Relaxed structures: In0.9375Ga0.0625As/In0.625Al0.3125Ga0.0625As on In0.75Al0.25As(001)

Each layer is strained to the substrate's lattice, and an alloy is one quasirandom cell.

Bulk In0.625Al0.3125Ga0.0625As, strained in its (001) plane (In0.625Al0.3125Ga0.0625As), relaxed in r2SCAN+rVV10:
{"group": "Pm", "cell": {"a": 8.458, "b": 8.458, "c": 11.726, "beta": 90.0}, "sites": [["Al", "1a", 0.2534, 0, 0.8182], ["Al", "1a", 0.7461, 0, 0.3078], ["Al", "1b", 0.7462, 0.5, 0.8162], ["Al", "2c", 0.5039, 0.246, 0.0577], ["As", "1a", 0.4992, 0, 0.7024], ["As", "1a", 0.5136, 0, 0.1776], ["As", "1a", 0.9879, 0, 0.1929], ["As", "1a", 0.9998, 0, 0.707], ["As", "1b", 0.0007, 0.5, 0.1828], ["As", "1b", 0.5007, 0.5, 0.1676], ["As", "1b", 0.513, 0.5, 0.693], ["As", "1b", 0.987, 0.5, 0.6977], ["As", "2c", 0.2507, 0.2501, 0.4398], ["As", "2c", 0.2616, 0.2371, 0.9398], ["As", "2c", 0.7382, 0.2503, 0.9306], ["As", "2c", 0.7486, 0.2371, 0.4297], ["Ga", "1a", 0.7457, 0, 0.8172], ["In", "1a", 0.2553, 0, 0.3081], ["In", "1b", 0.2535, 0.5, 0.8172], ["In", "1b", 0.2557, 0.5, 0.3078], ["In", "1b", 0.7455, 0.5, 0.3075], ["In", "2c", 0.5043, 0.2456, 0.5665], ["In", "2c", 0.9951, 0.2457, 0.5676], ["In", "2c", 0.9959, 0.2454, 0.0577]]}

A superlattice of the two layers (8 Al, 48 As, 2 Ga and 38 In atoms), relaxed in r2SCAN:
96
Lattice="8.4584 0 0 0 8.4584 0 0 0 36.0279" pbc="T T T"
In 4.241 8.439 0.734
In 8.447 8.439 0.734
In 4.242 4.248 0.785
In 8.446 4.248 0.785
As 6.344 0.002 2.299
As 2.115 4.236 2.317
As 6.344 4.228 2.336
As 2.115 8.452 2.282
In 2.115 2.107 3.862
In 6.344 2.107 3.861
In 2.115 6.352 3.851
In 6.344 6.352 3.853
As 4.241 2.112 5.422
As 8.447 2.112 5.422
As 4.23 6.347 5.391
As 8.457 6.347 5.391
In 4.252 4.248 6.955
In 8.436 4.248 6.955
In 4.252 8.441 6.955
In 8.435 8.441 6.955
As 2.115 0 8.456
As 2.115 4.228 8.464
As 6.344 8.36 8.548
As 6.344 4.328 8.556
In 2.115 2.108 9.995
In 6.344 2.109 9.995
In 2.115 6.35 9.995
Ga 6.344 6.35 9.998
As 4.326 6.359 11.441
As 8.361 6.359 11.441
As 0 2.099 11.531
As 4.229 2.099 11.531
In 4.247 4.251 13.008
In 8.441 4.251 13.008
In 4.248 8.436 13.066
In 8.44 8.436 13.066
As 2.115 4.239 14.529
As 6.344 0 14.645
As 6.344 4.228 14.559
As 2.115 8.449 14.614
In 2.115 2.154 16.135
In 6.344 2.154 16.145
In 2.115 6.306 16.128
In 6.344 6.304 16.138
As 4.237 2.221 17.704
As 8.451 2.221 17.704
As 0.002 6.236 17.68
As 4.227 6.236 17.68
Al 4.243 4.244 19.119
Al 8.444 4.244 19.119
In 4.25 8.445 19.114
In 8.438 8.445 19.114
As 2.115 4.231 20.427
As 6.344 4.321 20.501
As 2.115 0.007 20.602
As 6.344 8.37 20.68
Al 6.344 6.309 22.019
In 2.115 2.162 22.064
In 6.344 2.157 22.057
In 2.115 6.305 22.054
As 4.349 6.33 23.467
As 8.339 6.33 23.467
As 4.231 2.119 23.602
As 8.456 2.119 23.602
In 4.27 4.268 25.079
In 8.417 4.268 25.079
In 4.27 8.412 25.089
In 8.418 8.412 25.089
As 2.115 4.342 26.557
As 2.115 8.347 26.609
As 6.344 4.223 26.673
As 6.344 8.456 26.724
In 2.115 2.143 28.011
Al 6.344 2.142 28.026
Al 2.115 6.313 27.998
Ga 6.344 6.309 28.015
As 0.003 6.247 29.336
As 4.226 6.247 29.336
As 4.34 2.21 29.449
As 8.348 2.21 29.449
Al 4.265 4.266 30.819
Al 8.422 4.266 30.819
In 4.271 8.42 30.832
In 8.416 8.42 30.832
As 2.115 4.242 32.093
As 6.344 4.356 32.225
As 2.115 0.005 32.291
As 6.344 8.348 32.424
In 2.115 2.177 33.731
In 6.344 2.17 33.744
In 2.115 6.298 33.744
Al 6.344 6.302 33.779
As 4.321 6.316 35.198
As 8.367 6.316 35.198
As 0.005 2.14 35.274
As 4.224 2.14 35.274
